Relaxed surfaces of La (Fm-3m)

Miller indices refer to the conventional cell with roughly a = 15.2 Å. A slab's termination, or an adsorbate's site, needn't be the most stable one. Unless it was free, the lattice is the bulk crystal's, which may come from another functional.

A (111) slab (La52), relaxed in PBEsol with the first 17 atoms held:
52
Lattice="10.8229 0 0 -5.4115 9.3729 0 0 0 30.3957" pbc="T T F"
La 3.618 0 13.718
La 7.205 0 13.718
La -1.809 3.134 13.718
La 1.809 3.134 13.718
La 5.411 3.124 13.697
La -3.602 6.239 13.718
La 0 6.249 13.739
La 3.602 6.239 13.718
La 0 2.089 16.672
La 3.607 2.083 16.663
La 7.216 2.083 16.663
La -1.787 5.217 16.657
La 1.787 5.217 16.657
La 5.411 5.208 16.663
La -3.602 8.328 16.672
La 0 8.312 16.657
La 3.602 8.328 16.672
La -1.8 5.209 7.946
La 1.8 5.209 7.946
La 0 8.327 7.946
La 0 2.062 8.001
La 3.597 2.077 7.963
La 7.226 2.077 7.963
La 5.411 5.219 7.963
La -3.626 8.342 8.001
La 3.626 8.342 8.001
La 1.808 1.044 10.823
La 5.411 1.032 10.785
La 9.015 1.044 10.823
La 0 4.181 10.776
La 3.6 4.17 10.785
La 7.223 4.17 10.785
La -1.79 7.282 10.776
La 1.79 7.282 10.776
La 5.411 7.285 10.823
La 1.798 1.038 19.547
La 9.025 1.038 19.547
La 5.411 7.297 19.547
La 5.411 1.05 19.631
La 3.615 4.161 19.631
La 7.208 4.161 19.631
La 0 4.126 19.679
La -1.838 7.31 19.679
La 1.838 7.31 19.679
La 0 0 22.401
La 3.6 0.068 22.399
La 7.223 0.068 22.399
La 1.859 3.083 22.399
La 8.964 3.083 22.399
La 3.671 6.221 22.399
La 7.152 6.221 22.399
La 5.411 3.124 22.505

A (100) slab (La52), relaxed in PBEsol with the first 17 atoms held:
52
Lattice="10.8229 0 0 0 10.8229 0 0 0 28.3944" pbc="T T F"
La 3.618 0 12.921
La 7.205 0 12.921
La 0 3.618 12.921
La 3.607 3.607 12.921
La 7.216 3.607 12.921
La 0 7.205 12.921
La 3.607 7.216 12.921
La 7.216 7.216 12.921
La 1.809 1.809 15.48
La 5.411 1.787 15.484
La 9.014 1.809 15.48
La 1.787 5.411 15.484
La 5.411 5.411 15.473
La 9.036 5.411 15.484
La 1.809 9.014 15.48
La 5.411 9.036 15.484
La 9.014 9.014 15.48
La 0 0 8.113
La 3.575 0 8.085
La 7.248 0 8.085
La 0 3.575 8.085
La 3.588 3.588 8.117
La 7.235 3.588 8.117
La 0 7.248 8.085
La 3.588 7.235 8.117
La 7.235 7.235 8.117
La 5.411 1.787 10.493
La 1.787 5.411 10.493
La 5.411 5.411 10.514
La 9.035 5.411 10.493
La 5.411 9.035 10.493
La 1.767 1.767 10.563
La 9.056 1.767 10.563
La 1.767 9.056 10.563
La 9.056 9.056 10.563
La 0 0 17.9
La 3.637 0 17.929
La 7.186 0 17.929
La 0 3.637 17.929
La 3.58 3.58 17.932
La 7.243 3.58 17.932
La 0 7.186 17.929
La 3.58 7.243 17.932
La 7.243 7.243 17.932
La 1.798 1.798 20.297
La 9.025 1.798 20.297
La 5.411 1.883 20.315
La 1.883 5.411 20.315
La 8.94 5.411 20.315
La 5.411 8.94 20.315
La 1.798 9.025 20.297
La 9.025 9.025 20.297

A (511) slab (La104), relaxed in PBEsol with the first 52 atoms held:
104
Lattice="10.8229 0 0 -5.4115 28.1187 0 0 0 30.3612" pbc="T T F"
La 1.787 5.905 12.711
La 5.411 5.902 12.722
La 9.036 5.905 12.711
La 0 15.287 12.739
La 3.602 15.267 12.728
La 7.221 15.267 12.728
La -1.804 24.648 12.723
La 1.804 24.648 12.723
La 5.411 24.637 12.72
La 3.618 0 13.704
La 7.205 0 13.704
La 1.809 9.37 13.696
La 5.411 9.392 13.697
La 9.014 9.37 13.696
La -3.602 18.749 13.713
La 0 18.726 13.711
La 3.602 18.749 13.713
La 0 3.482 14.689
La 3.607 3.471 14.686
La 7.216 3.471 14.686
La 5.411 12.831 14.67
La -1.809 12.852 14.68
La 1.809 12.852 14.68
La -3.625 22.214 14.698
La 0 22.217 14.687
La 3.625 22.214 14.698
La 0 6.933 15.665
La 3.607 6.943 15.668
La 7.216 6.943 15.668
La -1.787 16.319 15.657
La 1.787 16.319 15.657
La 5.411 16.316 15.668
La -3.602 25.682 15.674
La 0 25.702 15.684
La 3.602 25.682 15.674
La 3.618 10.414 16.65
La 7.205 10.414 16.65
La -1.809 19.784 16.641
La 1.809 19.784 16.641
La 5.411 19.807 16.643
La 1.809 1.045 16.659
La 5.411 1.022 16.657
La 9.014 1.045 16.659
La 1.787 4.51 17.643
La 5.411 4.513 17.632
La 9.036 4.51 17.643
La 0 13.896 17.635
La 3.607 13.885 17.632
La 7.216 13.885 17.632
La 5.411 23.246 17.616
La -1.809 23.266 17.626
La 1.809 23.266 17.626
La -1.828 26.091 8.276
La 1.828 26.091 8.276
La 5.411 26.115 8.295
La 0 1.317 9.129
La 3.582 1.315 9.06
La 7.241 1.315 9.06
La 0 4.776 9.907
La -3.615 23.745 9.93
La 0 23.663 9.91
La 3.615 23.745 9.93
La 3.587 4.776 9.954
La 7.236 4.776 9.954
La 0 8.304 10.884
La 3.601 8.305 10.907
La 7.222 8.305 10.907
La 0 27.076 10.954
La -3.681 27.188 11.123
La 3.681 27.188 11.123
La 5.411 2.421 11.846
La -1.801 21.237 11.761
La 1.801 21.237 11.761
La 5.411 21.231 11.764
La 1.762 2.383 11.89
La 9.061 2.383 11.89
La 0 11.795 11.86
La 3.598 11.789 11.861
La 7.225 11.789 11.861
La 3.602 17.397 18.426
La 7.221 17.397 18.426
La 1.81 7.871 18.54
La 9.013 7.871 18.54
La 0 17.521 18.452
La -1.768 26.716 18.532
La 1.768 26.716 18.532
La 5.411 26.733 18.491
La 5.411 7.936 18.666
La 0 2.073 19.411
La -3.536 20.848 19.397
La 3.536 20.848 19.397
La 3.603 2.096 19.477
La 7.22 2.096 19.477
La 3.584 5.456 20.407
La 7.239 5.456 20.407
La -3.62 24.35 20.394
La 0 24.316 20.38
La 3.62 24.35 20.394
La 0 5.481 20.488
La -3.616 27.803 21.236
La 3.616 27.803 21.236
La 0 27.935 21.34
La 1.766 2.975 22.169
La 9.057 2.975 22.169

A (211) slab (La104), relaxed in PBEsol with the first 52 atoms held:
104
Lattice="10.8229 0 0 0 26.5106 0 0 0 31.2586" pbc="T T F"
La 1.809 5.883 13.03
La 5.411 5.898 13.047
La 9.014 5.883 13.03
La 1.787 14.735 13.018
La 5.411 14.728 13.027
La 9.036 14.735 13.018
La 1.804 23.565 13.028
La 5.411 23.556 13.021
La 9.019 23.565 13.028
La 0 2.939 14.049
La 3.602 2.954 14.066
La 7.221 2.954 14.066
La 0 11.791 14.075
La 3.607 11.782 14.069
La 7.216 11.782 14.069
La 0 20.619 14.069
La 3.625 20.612 14.079
La 7.198 20.612 14.079
La 1.793 0 15.11
La 9.03 0 15.11
La 1.809 8.837 15.12
La 5.411 8.816 15.11
La 9.014 8.837 15.12
La 1.809 17.674 15.101
La 5.411 17.694 15.11
La 9.014 17.674 15.101
La 3.625 5.898 16.142
La 7.198 5.898 16.142
La 0 14.719 16.146
La 0 5.892 16.151
La 3.607 14.728 16.152
La 7.216 14.728 16.152
La 0 23.572 16.171
La 3.602 23.556 16.155
La 7.221 23.556 16.155
La 1.804 2.945 17.193
La 9.019 2.945 17.193
La 5.411 2.954 17.199
La 1.787 11.776 17.203
La 5.411 11.782 17.194
La 9.036 11.776 17.203
La 1.809 20.628 17.19
La 5.411 20.612 17.174
La 9.014 20.628 17.19
La 3.602 0 18.244
La 7.221 0 18.244
La 3.602 8.837 18.225
La 7.221 8.837 18.225
La 0 8.858 18.235
La 3.618 17.674 18.235
La 7.205 17.674 18.235
La 0 26.49 18.235
La 3.617 2.838 8.157
La 7.206 2.838 8.157
La 0 2.917 8.174
La 1.811 0.047 8.942
La 9.012 0.047 8.942
La 5.411 0.004 8.969
La 0 23.575 9.991
La 3.613 23.598 10.009
La 7.21 23.598 10.009
La 3.603 5.733 10.055
La 7.22 5.733 10.055
La 0 5.891 10.141
La 1.781 2.94 11.08
La 5.411 2.923 11.086
La 9.042 2.94 11.08
La 1.814 20.633 11.099
La 5.411 20.618 11.077
La 9.009 20.633 11.099
La 0 0 11.917
La 3.592 0.04 11.912
La 7.23 0.04 11.912
La 3.563 8.743 12.051
La 7.26 8.743 12.051
La 0 17.689 12.085
La 3.627 17.689 12.091
La 7.196 17.689 12.091
La 1.815 14.674 19.097
La 9.007 14.674 19.097
La 5.411 14.74 19.189
La 1.832 23.64 19.203
La 5.411 23.611 19.239
La 8.991 23.64 19.203
La 1.807 5.899 19.346
La 9.015 5.899 19.346
La 5.411 5.896 19.423
La 3.582 11.8 20.125
La 7.241 11.8 20.125
La 3.603 2.946 20.164
La 7.22 2.946 20.164
La 0 3.007 20.19
La 0 11.791 20.227
La 5.411 0.13 21.234
La 1.78 8.822 21.216
La 9.043 8.822 21.216
La 1.809 0.148 21.257
La 9.014 0.148 21.257
La 0 5.939 22.34
La 3.544 5.859 22.258
La 7.278 5.859 22.258
La 1.811 3.092 23.126
La 5.411 3.133 23.101
La 9.012 3.092 23.126

A (311) slab (La78), relaxed in PBEsol with the first 43 atoms held:
78
Lattice="10.8229 0 0 -5.4115 17.9477 0 0 0 31.0194" pbc="T T F"
La 1.809 2.727 12.427
La 5.411 2.709 12.413
La 9.014 2.727 12.427
La 0 8.682 12.435
La 3.602 8.704 12.44
La 7.221 8.704 12.44
La -1.804 14.685 12.431
La 1.804 14.685 12.431
La 5.411 14.675 12.427
La 3.618 0 13.97
La 7.205 0 13.97
La -1.787 5.988 13.959
La 1.787 5.988 13.959
La 5.411 5.983 13.969
La 0 11.965 13.97
La 3.625 11.96 13.98
La 7.198 11.96 13.98
La 0 3.273 15.512
La 3.607 3.263 15.508
La 7.216 3.263 15.508
La -1.809 9.244 15.499
La 1.809 9.244 15.499
La 5.411 9.266 15.504
La -3.602 15.22 15.512
La 0 15.239 15.526
La 3.602 15.22 15.512
La 5.411 0.524 17.05
La 0 6.517 17.042
La 3.607 6.527 17.046
La 7.216 6.527 17.046
La -1.809 12.517 17.042
La 1.809 12.517 17.042
La 5.411 12.499 17.028
La 1.809 0.545 17.055
La 9.014 0.545 17.055
La 1.787 3.802 18.595
La 5.411 3.807 18.585
La 9.036 3.802 18.595
La 3.618 9.79 18.584
La 7.205 9.79 18.584
La -1.787 15.777 18.574
La 1.787 15.777 18.574
La 5.411 15.772 18.584
La -1.828 16.802 8.254
La 1.828 16.802 8.254
La 5.411 16.816 8.288
La 3.591 2.032 9.502
La 7.232 2.032 9.502
La 0 14.144 9.496
La -3.613 14.242 9.54
La 3.613 14.242 9.54
La 0 2.021 9.555
La 0 5.387 10.94
La 3.599 5.386 10.973
La 7.223 5.386 10.973
La -1.808 11.445 10.958
La 1.808 11.445 10.958
La 5.411 11.444 10.956
La 0 17.359 11.062
La -3.678 17.468 11.248
La 3.678 17.468 11.248
La 0 1.113 19.952
La 3.602 1.133 20.024
La 7.221 1.133 20.024
La -1.812 6.994 19.999
La 1.812 6.994 19.999
La -3.624 13.115 20.027
La 0 13.06 19.973
La 3.624 13.115 20.027
La 5.411 7.037 20.133
La -3.617 16.429 21.437
La 3.617 16.429 21.437
La 3.573 4.299 21.478
La 7.25 4.299 21.478
La 0 16.539 21.533
La 0 4.314 21.559
La 1.765 1.581 22.828
La 9.058 1.581 22.828

A (511) slab (La104), relaxed in PBEsol with the first 52 atoms held:
104
Lattice="10.8229 0 0 -5.4115 28.1187 0 0 0 30.3624" pbc="T T F"
La 0 2.102 12.723
La 3.602 2.08 12.721
La 7.221 2.08 12.721
La 5.411 11.436 12.736
La -1.809 11.459 12.738
La 1.809 11.459 12.738
La -3.618 20.829 12.729
La 3.618 20.829 12.729
La 0 5.541 13.695
La 3.602 5.562 13.706
La 7.221 5.562 13.706
La -1.787 14.924 13.723
La 1.787 14.924 13.723
La 5.411 14.927 13.712
La -3.607 24.3 13.711
La 0 24.31 13.714
La 3.607 24.3 13.711
La 0 9.026 14.693
La 3.625 9.029 14.682
La 7.198 9.029 14.682
La -1.809 18.391 14.699
La 1.809 18.391 14.699
La 5.411 18.412 14.709
La -3.607 27.772 14.693
La 0 27.761 14.69
La 3.607 27.772 14.693
La 1.793 3.124 15.675
La 9.03 3.124 15.675
La 0 12.517 15.668
La 3.602 12.494 15.666
La 7.221 12.494 15.666
La -1.809 21.873 15.684
La 1.809 21.873 15.684
La 5.411 21.851 15.682
La 0 15.956 16.641
La 1.804 6.595 16.657
La 5.411 6.606 16.66
La 9.019 6.595 16.657
La 3.602 15.976 16.651
La 7.221 15.976 16.651
La -1.787 25.338 16.668
La 1.787 25.338 16.668
La 5.411 25.341 16.657
La 3.602 0.687 17.645
La 7.221 0.687 17.645
La -1.804 10.068 17.639
La 1.804 10.068 17.639
La 5.411 10.057 17.636
La -3.625 19.443 17.627
La 0 19.44 17.638
La 3.625 19.443 17.627
La 0 0.707 17.655
La 3.62 3.54 8.177
La 7.203 3.54 8.177
La 0 3.627 8.176
La 3.608 6.874 9.075
La 7.215 6.874 9.075
La 0 7.054 9.123
La 1.805 1.141 9.887
La 5.411 1.115 9.911
La 9.018 1.141 9.887
La 3.552 10.358 9.96
La 7.271 10.358 9.96
La 1.794 4.543 10.922
La 5.411 4.531 10.936
La 9.029 4.543 10.922
La 0 13.791 10.945
La 3.605 13.853 10.968
La 7.218 13.853 10.968
La 5.411 26.808 11.736
La 1.825 7.971 11.847
La 5.411 8.03 11.84
La 8.998 7.971 11.847
La -1.794 26.831 11.779
La 1.794 26.831 11.779
La 3.617 17.301 11.957
La 7.206 17.301 11.957
La 0 17.38 11.953
La 3.637 4.107 18.432
La 7.186 4.107 18.432
La 0 4.165 18.531
La -3.598 22.929 18.507
La 0 22.926 18.494
La 3.598 22.929 18.507
La -1.75 13.422 18.578
La 1.75 13.422 18.578
La 3.608 7.571 19.413
La 7.215 7.571 19.413
La 0 7.659 19.432
La -3.595 26.425 19.455
La 0 26.421 19.469
La 3.595 26.425 19.455
La 5.411 1.805 20.412
La 3.546 10.969 20.384
La 7.276 10.969 20.384
La 1.825 1.802 20.451
La 8.998 1.802 20.451
La 0 11.105 20.486
La 5.411 5.237 21.276
La 1.823 5.271 21.294
La 9 5.271 21.294
La 1.817 8.656 22.171
La 5.411 8.677 22.151
La 9.006 8.656 22.171

A (110) slab (La52), relaxed in PBEsol with the first 26 atoms held:
52
Lattice="10.8229 0 0 0 15.3059 0 0 0 26.4802" pbc="T T F"
La 3.618 0 11.445
La 7.205 0 11.445
La 0 5.101 11.445
La 3.625 5.09 11.445
La 7.198 5.09 11.445
La 0 10.204 11.445
La 3.625 10.216 11.445
La 7.198 10.216 11.445
La 5.411 2.563 13.231
La 1.804 7.653 13.249
La 5.411 7.653 13.238
La 9.019 7.653 13.249
La 5.411 12.743 13.231
La 1.809 2.559 13.254
La 9.014 2.559 13.254
La 1.809 12.747 13.254
La 9.014 12.747 13.254
La 3.602 5.094 15.047
La 7.221 5.094 15.047
La 3.602 10.211 15.047
La 7.221 10.211 15.047
La 0 0 15.063
La 3.607 0 15.052
La 7.216 0 15.052
La 0 5.09 15.069
La 0 10.216 15.069
La 0 5.316 8
La 3.617 5.321 8.005
La 7.206 5.321 8.005
La 0 9.99 8
La 3.617 9.985 8.005
La 7.206 9.985 8.005
La 5.411 2.548 9.583
La 1.79 2.666 9.64
La 9.033 2.666 9.64
La 1.79 12.64 9.64
La 9.033 12.64 9.64
La 5.411 12.758 9.583
La 5.411 7.653 9.726
La 1.818 7.653 9.788
La 9.005 7.653 9.788
La 1.75 7.653 16.754
La 9.073 7.653 16.754
La 1.806 2.64 16.863
La 5.411 2.568 16.851
La 9.017 2.64 16.863
La 1.806 12.665 16.863
La 5.411 12.737 16.851
La 9.017 12.665 16.863
La 0 0 18.376
La 3.599 0 18.364
La 7.224 0 18.364

A (331) slab (La78), relaxed in PBEsol with the first 26 atoms held:
78
Lattice="10.8229 0 0 5.4115 23.588 0 0 0 27.3588" pbc="T T F"
La 3.618 0 12.516
La 7.205 0 12.516
La 1.804 7.863 12.516
La 5.411 7.86 12.505
La 9.019 7.863 12.516
La 3.607 15.725 12.515
La 7.216 15.725 12.515
La 10.823 15.728 12.526
La 1.809 2.905 13.69
La 5.411 2.905 13.667
La 9.014 2.905 13.69
La 3.602 10.766 13.679
La 7.221 10.766 13.679
La 10.823 10.775 13.7
La 5.411 18.623 13.686
La 9.036 18.634 13.683
La 12.61 18.634 13.683
La 10.823 21.503 14.843
La 3.602 5.785 14.853
La 7.221 5.785 14.853
La 10.823 5.786 14.876
La 9.036 13.645 14.859
La 12.61 13.645 14.859
La 5.411 13.656 14.857
La 7.221 21.513 14.863
La 14.425 21.513 14.863
La 3.598 4.127 8.14
La 7.227 4.128 8.14
La 10.823 4.097 8.193
La 1.794 7.027 9.088
La 5.412 7.015 9.063
La 9.028 7.027 9.088
La 5.413 1.858 10.164
La 1.791 1.957 10.321
La 9.035 1.957 10.323
La 3.62 9.894 10.28
La 7.205 9.894 10.28
La 10.824 9.908 10.324
La 5.411 17.725 10.308
La 9.029 17.69 10.328
La 12.618 17.69 10.329
La 10.822 20.703 11.245
La 3.607 4.903 11.32
La 7.218 4.904 11.321
La 10.824 4.908 11.382
La 5.411 12.845 11.356
La 9.028 12.863 11.356
La 12.618 12.864 11.354
La 7.21 20.628 11.352
La 14.434 20.628 11.35
La 7.231 16.516 15.942
La 14.41 16.517 15.943
La 10.823 0.785 16.028
La 9.054 8.749 15.96
La 12.589 8.748 15.96
La 3.609 0.817 16.071
La 7.212 0.817 16.071
La 10.821 16.527 16.167
La 5.411 19.404 17.029
La 8.958 19.412 17.037
La 12.686 19.411 17.037
La 3.613 11.711 17.077
La 7.208 11.711 17.075
La 5.412 3.716 17.234
La 1.796 3.776 17.207
La 9.028 3.776 17.208
La 10.822 11.683 17.174
La 8.931 14.547 18.248
La 12.712 14.549 18.248
La 5.411 14.597 18.303
La 7.212 22.18 18.368
La 14.434 22.181 18.367
La 10.823 22.254 18.366
La 10.823 1.531 19.249
La 7.188 17.527 19.247
La 14.459 17.528 19.247
La 3.604 1.529 19.27
La 7.219 1.53 19.27

A (221) slab (La104), relaxed in PBEsol with the first 52 atoms held:
104
Lattice="10.8229 0 0 0 32.4687 0 0 0 28.4069" pbc="T T F"
La 1.804 7.817 12.084
La 5.411 7.813 12.074
La 9.019 7.817 12.084
La 5.411 18.64 12.083
La 1.787 18.651 12.08
La 9.036 18.651 12.08
La 1.809 29.453 12.081
La 5.411 29.457 12.103
La 9.014 29.453 12.081
La 3.618 0 12.934
La 7.205 0 12.934
La 0 10.84 12.946
La 3.602 10.828 12.926
La 7.221 10.828 12.926
La 0 21.629 12.922
La 3.602 21.64 12.941
La 7.221 21.64 12.941
La 1.809 3.015 13.787
La 5.411 3.012 13.764
La 9.014 3.015 13.787
La 1.787 13.818 13.788
La 5.411 13.829 13.784
La 9.036 13.818 13.788
La 1.804 24.652 13.784
La 5.411 24.656 13.794
La 9.019 24.652 13.784
La 3.602 6.004 14.632
La 7.221 6.004 14.632
La 0 16.832 14.624
La 3.607 16.836 14.635
La 7.216 16.836 14.635
La 0 27.659 14.634
La 3.625 27.67 14.631
La 7.198 27.67 14.631
La 0 6.007 14.654
La 1.793 9.019 15.485
La 9.03 9.019 15.485
La 1.809 19.847 15.477
La 9.014 19.847 15.477
La 5.411 19.859 15.497
La 5.411 30.648 15.473
La 1.809 30.66 15.492
La 9.014 30.66 15.492
La 0 1.206 16.345
La 3.607 1.202 16.335
La 7.216 1.202 16.335
La 0 12.031 16.315
La 3.602 12.034 16.338
La 7.221 12.034 16.338
La 0 22.848 16.335
La 3.625 22.837 16.339
La 7.198 22.837 16.339
La 0 3.614 8.222
La 3.596 3.634 8.169
La 7.227 3.634 8.169
La 1.792 6.636 8.743
La 5.411 6.616 8.736
La 9.031 6.636 8.743
La 0 9.588 9.671
La 3.618 9.598 9.654
La 7.205 9.598 9.654
La 5.411 1.532 10.384
La 1.795 12.611 10.5
La 5.411 12.59 10.501
La 9.028 12.611 10.5
La 1.783 1.677 10.56
La 9.039 1.677 10.56
La 3.606 4.725 11.199
La 7.217 4.725 11.199
La 0 4.747 11.258
La 0 15.565 11.343
La 3.6 15.586 11.361
La 7.223 15.586 11.361
La 0 26.445 11.383
La 3.611 26.408 11.399
La 7.212 26.408 11.399
La 1.814 15.051 16.993
La 9.008 15.051 16.993
La 5.411 15.052 17.099
La 1.805 25.807 17.11
La 9.018 25.807 17.11
La 5.411 4.191 17.211
La 1.81 4.27 17.178
La 9.013 4.27 17.178
La 5.411 25.84 17.305
La 3.629 18.113 17.847
La 7.194 18.113 17.847
La 0 28.816 17.888
La 3.546 28.809 17.887
La 7.277 28.809 17.887
La 1.808 21.112 18.718
La 9.015 21.112 18.718
La 5.411 21.114 18.823
La 1.799 31.728 18.891
La 9.024 31.728 18.891
La 5.411 31.811 18.866
La 0 2.27 19.468
La 3.601 2.263 19.476
La 7.222 2.263 19.476
La 3.517 24.069 19.604
La 7.305 24.069 19.604
La 0 24.107 19.67
La 1.756 27.137 20.264
La 9.067 27.137 20.264

A (221) slab (La104), relaxed in PBEsol with the first 64 atoms held:
104
Lattice="10.8229 0 0 0 32.4687 0 0 0 30.0959" pbc="T T F"
La 1.809 5.417 12.064
La 5.411 5.428 12.084
La 9.014 5.417 12.064
La 1.809 16.229 12.08
La 5.411 16.217 12.06
La 9.014 16.229 12.08
La 0 8.417 12.922
La 3.625 8.407 12.926
La 7.198 8.407 12.926
La 0 19.244 12.932
La 3.607 19.241 12.922
La 7.216 19.241 12.922
La 0 30.069 12.902
La 3.602 30.073 12.925
La 7.221 30.073 12.925
La 1.809 0.592 13.77
La 5.411 0.596 13.793
La 9.014 0.592 13.77
La 1.804 11.424 13.773
La 5.411 11.421 13.763
La 9.019 11.424 13.773
La 5.411 22.248 13.772
La 1.787 22.258 13.769
La 9.036 22.258 13.769
La 3.618 3.608 14.623
La 7.205 3.608 14.623
La 0 14.447 14.635
La 3.602 14.436 14.615
La 7.221 14.436 14.615
La 0 25.237 14.611
La 3.602 25.248 14.631
La 7.221 25.248 14.631
La 1.809 6.623 15.476
La 5.411 6.62 15.453
La 9.014 6.623 15.476
La 1.787 17.426 15.477
La 5.411 17.436 15.473
La 9.036 17.426 15.477
La 1.804 28.26 15.473
La 5.411 28.263 15.483
La 9.019 28.26 15.473
La 0 9.615 16.344
La 3.602 9.611 16.321
La 7.221 9.611 16.321
La 0 20.44 16.314
La 3.607 20.443 16.324
La 7.216 20.443 16.324
La 0 31.267 16.323
La 3.625 31.277 16.32
La 7.198 31.277 16.32
La 1.809 1.798 17.182
La 5.411 1.787 17.162
La 9.014 1.798 17.182
La 1.793 12.627 17.174
La 9.03 12.627 17.174
La 1.809 23.455 17.166
La 5.411 23.467 17.186
La 9.014 23.455 17.166
La 0 15.639 18.004
La 3.602 15.642 18.027
La 7.221 15.642 18.027
La 3.625 26.445 18.028
La 7.198 26.445 18.028
La 0 26.455 18.024
La 3.613 1.334 8.099
La 7.21 1.334 8.099
La 0 1.358 8.169
La 5.411 4.212 8.807
La 1.776 4.192 8.857
La 9.047 4.192 8.857
La 3.61 7.228 9.649
La 7.213 7.228 9.649
La 0 7.21 9.655
La 5.411 31.959 10.445
La 1.804 10.207 10.513
La 5.411 10.198 10.486
La 9.019 10.207 10.513
La 1.776 32.013 10.46
La 9.047 32.013 10.46
La 3.611 2.428 11.32
La 7.212 2.428 11.32
La 3.613 13.202 11.346
La 7.209 13.202 11.346
La 0 13.192 11.354
La 0 2.515 11.561
La 1.821 18.646 18.679
La 9.001 18.646 18.679
La 5.411 18.63 18.785
La 1.77 29.448 18.823
La 9.053 29.448 18.823
La 5.411 29.533 19.091
La 3.631 21.656 19.513
La 7.192 21.656 19.513
La 0 0.052 19.633
La 3.502 32.443 19.593
La 7.321 32.443 19.593
La 1.819 24.616 20.377
La 9.004 24.616 20.377
La 5.411 24.64 20.484
La 0 27.495 21.323
La 3.501 27.534 21.282
La 7.322 27.534 21.282
La 1.767 30.471 21.841
La 9.056 30.471 21.841
